Relaxed surfaces of Ag2Al3C (P-3m1)

Miller indices refer to the conventional cell with roughly a = 3.0 Å, c = 22.4 Å. A slab's termination, or an adsorbate's site, needn't be the most stable one. Unless it was free, the lattice is the bulk crystal's, which may come from another functional.

A (0001) slab (4 Ag, 6 Al and 2 C atoms), relaxed in RPBE with the first 6 atoms held:
12
Lattice="3.0797 0 0 -1.5399 2.6671 0 0 0 34.5914" pbc="T T F"
Ag 0 0 6.001
Al 0 1.778 8.168
C 1.54 0.889 9.217
Al 0 0 10.278
Al 0 1.778 12.574
Al 1.54 0.889 14.733
Al 0 0 17.026
C 0 1.778 18.059
Al 1.54 0.889 19.14
Ag 0 0 21.356
Ag 1.54 0.889 23.77
Ag 0 1.778 26.116

A (0001) slab with O added as an adsorbate (16 Ag, 24 Al, 8 C and 1 O atoms), relaxed in RPBE with the first 24 atoms held:
49
Lattice="6.1594 0 0 -3.0797 5.3342 0 0 0 34.5914" pbc="T T F"
Ag 0 0 6.001
Ag 3.08 0 6.001
Ag -1.54 2.667 6.001
Ag 1.54 2.667 6.001
Al 0 1.778 8.168
Al 3.08 1.778 8.168
Al -1.54 4.445 8.168
Al 1.54 4.445 8.168
C 1.54 0.889 9.217
C 4.62 0.889 9.217
C 0 3.556 9.217
C 3.08 3.556 9.217
Al 0 0 10.278
Al 3.08 0 10.278
Al -1.54 2.667 10.278
Al 1.54 2.667 10.278
Al 0 1.778 12.574
Al 3.08 1.778 12.574
Al -1.54 4.445 12.574
Al 1.54 4.445 12.574
Al 1.54 0.889 14.733
Al 4.62 0.889 14.733
Al 0 3.556 14.733
Al 3.08 3.556 14.733
Al 0 0 16.997
Al 3.08 0.006 17.005
Al 1.545 2.664 17.005
Al 4.614 2.664 17.005
C 0 1.779 18.042
C -1.539 4.445 18.042
C 1.539 4.445 18.042
C 3.08 1.778 18.069
Al 1.53 0.883 19.122
Al 4.63 0.883 19.122
Al 0 3.556 19.103
Al 3.08 3.568 19.122
Ag 0 0 21.342
Ag -1.523 2.677 21.34
Ag 1.523 2.677 21.34
Ag 0 5.315 21.34
Ag 1.523 0.879 23.74
Ag 4.636 0.879 23.74
Ag 3.08 3.576 23.74
Ag 0 3.556 23.83
Ag 3.08 1.778 25.996
Ag 0 1.893 26.193
Ag -1.44 4.388 26.193
Ag 1.44 4.388 26.193
O 0 0 27.195

A (0001) slab with O added as an adsorbate (16 Ag, 24 Al, 8 C and 1 O atoms), relaxed in RPBE with the first 24 atoms held:
49
Lattice="6.1594 0 0 -3.0797 5.3342 0 0 0 34.5914" pbc="T T F"
Ag 0 0 6.001
Ag 3.08 0 6.001
Ag -1.54 2.667 6.001
Ag 1.54 2.667 6.001
Al 0 1.778 8.168
Al 3.08 1.778 8.168
Al -1.54 4.445 8.168
Al 1.54 4.445 8.168
C 1.54 0.889 9.217
C 4.62 0.889 9.217
C 0 3.556 9.217
C 3.08 3.556 9.217
Al 0 0 10.278
Al 3.08 0 10.278
Al -1.54 2.667 10.278
Al 1.54 2.667 10.278
Al 0 1.778 12.574
Al 3.08 1.778 12.574
Al -1.54 4.445 12.574
Al 1.54 4.445 12.574
Al 1.54 0.889 14.733
Al 4.62 0.889 14.733
Al 0 3.556 14.733
Al 3.08 3.556 14.733
Al 0 0 17.006
Al 3.079 0 17.006
Al -1.54 2.667 17.006
Al 1.54 2.667 17.006
C -0.001 1.779 18.048
C 3.081 1.779 18.048
C -1.54 4.444 18.048
C 1.54 4.445 18.052
Al 1.54 0.889 19.12
Al 4.62 0.888 19.119
Al 0.001 3.556 19.119
Al 3.079 3.556 19.119
Ag 0.006 0.003 21.345
Ag 3.074 0.003 21.345
Ag -1.54 2.667 21.332
Ag 1.54 2.661 21.345
Ag 1.54 0.889 23.762
Ag 4.62 0.912 23.763
Ag -0.02 3.545 23.763
Ag 3.1 3.545 23.763
Ag 1.54 4.445 26.025
Ag -0.116 1.845 26.207
Ag 3.195 1.845 26.207
Ag -1.54 4.312 26.207
O 1.54 0.889 27.179
